Relaxed surfaces of V3Ni9Cu3Zn (P21/m)

Miller indices refer to the conventional cell with roughly a = 4.4 Å, b = 5.0 Å, c = 16.6 Å, beta = 96.0°. A slab's termination, or an adsorbate's site, needn't be the most stable one. Unless it was free, the lattice is the bulk crystal's, which may come from another functional.

A (001) slab (6 Cu, 18 Ni, 6 V and 2 Zn atoms), relaxed in r2SCAN:
32
Lattice="4.3604 0 0 0 4.9622 0 0 0 28.8634" pbc="T T F"
Zn 1.953 1.241 7.293
Cu 4.12 2.492 7.329
Cu 1.943 3.722 7.28
Cu 4.12 4.951 7.329
Ni 3.379 1.241 9.395
Ni 1.181 2.482 9.379
V 3.356 3.722 9.447
Ni 1.181 4.961 9.379
Ni 2.59 0 11.405
V 0.4 1.241 11.363
Ni 2.59 2.482 11.405
Ni 0.426 3.722 11.391
Ni 4.016 0 13.414
Ni 1.829 1.241 13.426
Ni 4.016 2.481 13.414
V 1.836 3.722 13.445
Ni 1.062 0 15.449
V 3.242 1.241 15.418
Ni 1.062 2.482 15.449
Ni 3.249 3.722 15.437
Ni 2.488 0 17.458
Ni 0.292 1.241 17.472
Ni 2.488 2.481 17.458
V 0.318 3.722 17.5
V 1.722 1.241 19.417
Ni 3.897 0.001 19.484
Ni 3.897 2.48 19.484
Ni 1.699 3.722 19.468
Cu 0.958 0.011 21.534
Cu 0.958 2.47 21.534
Cu 3.135 1.241 21.584
Zn 3.125 3.722 21.57
